Relaxed structures: P-6m2 LiPd(10-11) on F-43m ZnS(110)

6 cells of LiPd(10-11) on 4 of ZnS(110), with [1-10-1] along [1-1-2]; the film is strained by +4.5% and −1.2% in the plane and −1.4% along its normal. The learned potential PET-MAD placed the film on the substrate, for up to three pairs of terminations. DFT then relaxed up to 6 Å on each side of the interface, with the rest of the substrate held and the rest of the film rigid, and the same atoms of each slab alone.

The interface (36 Li, 36 Pd, 40 S and 40 Zn atoms), relaxed in r2SCAN+rVV10:
152
Lattice="3.7975 5.3705 0 -11.3925 5.3705 0 0 0 43.2" pbc="T T F"
S -7.597 4.121 6.864
S -3.799 4.121 6.864
S -0.002 4.121 6.864
S -7.597 9.491 6.864
Zn -5.699 3.067 7.429
Zn -1.902 3.068 7.429
Zn 1.896 3.068 7.429
Zn -5.699 8.438 7.429
Zn -7.593 5.366 8.805
Zn -3.796 5.366 8.805
Zn 0.002 5.366 8.805
Zn -7.593 10.737 8.805
S -1.898 1.343 8.906
S -9.493 6.714 8.906
S -5.695 6.714 8.906
S -1.898 6.714 8.906
Zn -5.695 2.696 10.812
Zn -1.898 2.696 10.812
Zn 1.9 2.696 10.812
S -7.594 4.047 10.763
S -3.796 4.047 10.763
S 0.001 4.047 10.763
Zn -5.695 8.066 10.812
S -7.594 9.418 10.763
Zn 0 0 12.683
S -1.899 1.343 12.683
Zn -7.595 5.37 12.683
Zn -3.797 5.37 12.683
Zn 0 5.371 12.683
S -9.494 6.713 12.683
S -5.696 6.713 12.683
S -1.899 6.713 12.683
Zn -5.696 2.685 14.582
Zn -1.899 2.685 14.582
Zn 1.899 2.685 14.582
S -7.595 4.028 14.582
S -3.797 4.028 14.582
S 0 4.028 14.582
Zn -5.696 8.056 14.582
S -7.595 9.398 14.582
Zn 0 0 16.48
S -1.899 1.343 16.48
Zn -7.595 5.37 16.48
Zn -3.797 5.37 16.48
Zn 0 5.371 16.48
S -9.494 6.713 16.48
S -5.696 6.713 16.48
S -1.899 6.713 16.48
Zn -5.696 2.685 18.379
Zn -1.899 2.685 18.379
Zn 1.899 2.685 18.379
S -7.595 4.028 18.379
S -3.797 4.028 18.379
S 0 4.028 18.379
Zn -5.696 8.056 18.379
S -7.595 9.398 18.379
S -1.906 1.215 20.167
Zn -3.755 5.433 20.243
Zn -0.064 5.334 20.31
Zn -7.596 5.397 20.275
S -9.515 6.703 20.255
S -5.68 6.72 20.255
S -1.873 6.797 20.343
Zn -7.564 10.667 20.328
Zn -1.941 2.58 21.952
S -3.678 4.096 22.138
Zn -5.709 2.933 22.169
S -0.053 3.933 22.227
S -7.634 4.166 22.233
Zn -9.492 8.015 22.155
Zn -5.621 8.048 22.156
S -7.577 9.323 22.228
Li -0.221 5.639 23.838
S -1.948 1.216 23.865
S -5.435 6.606 23.962
Zn -3.25 5.389 24.078
S -9.53 6.704 24.062
Zn -7.471 5.497 24.233
S -1.839 7.235 24.205
Zn -7.647 10.59 24.217
Zn -1.186 3.346 24.559
Li -3.74 2.501 25.382
Li -5.481 8.311 25.562
Li 1.374 2.999 25.686
Li -5.061 5.477 25.97
Li -9.705 5.624 26.122
Pd -2.436 4.442 26.334
Pd -2.952 7.159 26.333
Pd -1.458 1.695 26.429
Pd -7.344 4.414 26.523
Pd -7.73 7.145 26.464
Pd -8.21 9.863 26.551
Li -0.975 6.223 27.736
Li -0.361 3.572 27.835
Li -5.404 3.464 27.908
Li 0.229 0.961 28.148
Li -6.154 6.251 28.146
Li -6.61 8.894 28.063
Pd -2.995 2.772 28.401
Pd -3.71 5.467 28.407
Pd 1.44 5.461 28.415
Pd -9.311 8.163 28.417
Pd -8.699 5.496 28.513
Pd -4.274 8.112 28.475
Li -1.93 4.552 30.016
Li -2.54 7.198 30.034
Li -1.344 1.882 30.072
Li -6.985 4.487 30.084
Li 3.116 4.545 30.066
Li -7.658 7.24 30.114
Pd -4.524 3.811 30.412
Pd 0.514 3.81 30.398
Pd -0.12 6.494 30.409
Pd -10.233 6.51 30.488
Pd -5.162 6.494 30.479
Pd -5.794 9.182 30.472
Li -2.887 2.87 32.153
Li -8.584 5.555 32.153
Li -3.52 5.555 32.153
Li 1.543 5.555 32.153
Li -9.217 8.24 32.153
Li -4.153 8.24 32.153
Pd -0.395 2.162 32.445
Pd -6.091 4.847 32.445
Pd -1.028 4.847 32.445
Pd -6.724 7.532 32.445
Pd -1.661 7.532 32.445
Pd -7.357 10.218 32.445
Li -4.489 3.896 34.202
Li 0.574 3.896 34.202
Li -10.185 6.581 34.202
Li -5.122 6.581 34.202
Li -0.059 6.581 34.202
Li -5.755 9.266 34.202
Pd -1.932 3.201 34.462
Pd -7.628 5.886 34.462
Pd -2.565 5.886 34.462
Pd 2.499 5.886 34.462
Pd -8.261 8.572 34.462
Pd -3.198 8.572 34.462
Pd -2.891 1.538 36.404
Li -0.379 2.263 36.402
Pd -8.588 4.224 36.404
Pd -3.524 4.224 36.404
Pd 1.539 4.224 36.404
Li -6.075 4.948 36.402
Li -1.012 4.948 36.402
Pd -9.221 6.909 36.404
Pd -4.157 6.909 36.404
Li -6.708 7.633 36.402
Li -1.644 7.633 36.402
Li -7.341 10.319 36.402

The strained slab of P-6m2 LiPd(10-11) alone (36 Li and 36 Pd atoms), relaxed in r2SCAN+rVV10:
72
Lattice="3.7975 5.3705 0 -11.3925 5.3705 0 0 0 24" pbc="T T F"
Li -3.917 2.619 6.721
Li 1.148 2.62 6.723
Li -9.613 5.305 6.723
Li -4.551 5.304 6.723
Li 0.514 5.304 6.722
Li -5.182 7.99 6.722
Pd -1.406 1.764 7.307
Pd -7.102 4.449 7.308
Pd -2.039 4.449 7.306
Pd 3.025 4.45 7.308
Pd -7.734 7.135 7.308
Pd -2.672 7.134 7.307
Li 0.256 0.827 8.892
Li -5.44 3.51 8.89
Li -0.377 3.511 8.891
Li -6.073 6.196 8.891
Li -1.01 6.195 8.89
Li -6.705 8.882 8.891
Pd -3.011 2.767 9.234
Pd -8.707 5.453 9.236
Pd -3.643 5.452 9.236
Pd 1.419 5.452 9.235
Pd -9.341 8.138 9.235
Pd -4.277 8.137 9.236
Li -1.34 1.827 10.906
Li -7.035 4.511 10.906
Li -1.973 4.511 10.906
Li 3.091 4.511 10.906
Li -7.668 7.196 10.906
Li -2.605 7.196 10.906
Pd -4.549 3.802 11.265
Pd 0.514 3.802 11.265
Pd -10.245 6.487 11.266
Pd -5.181 6.487 11.266
Pd -0.118 6.487 11.265
Pd -5.815 9.173 11.266
Li -2.91 2.854 12.971
Li -8.606 5.539 12.971
Li -3.543 5.539 12.971
Li 1.521 5.539 12.971
Li -9.239 8.225 12.971
Li -4.176 8.225 12.971
Pd -0.417 2.146 13.263
Pd -6.114 4.832 13.263
Pd -1.05 4.832 13.263
Pd -6.747 7.517 13.263
Pd -1.683 7.517 13.263
Pd -7.379 10.202 13.263
Li -4.512 3.88 15.02
Li 0.552 3.88 15.02
Li -10.208 6.565 15.02
Li -5.144 6.565 15.02
Li -0.081 6.565 15.02
Li -5.777 9.251 15.02
Pd -1.954 3.186 15.279
Pd -7.65 5.871 15.279
Pd -2.587 5.871 15.279
Pd 2.476 5.871 15.279
Pd -8.283 8.556 15.279
Pd -3.22 8.556 15.279
Pd -2.914 1.523 17.222
Li -0.401 2.247 17.22
Pd -8.61 4.208 17.222
Pd -3.547 4.208 17.222
Pd 1.516 4.208 17.222
Li -6.097 4.933 17.22
Li -1.034 4.933 17.22
Pd -9.243 6.894 17.222
Pd -4.18 6.894 17.222
Li -6.73 7.618 17.22
Li -1.667 7.618 17.22
Li -7.363 10.303 17.22
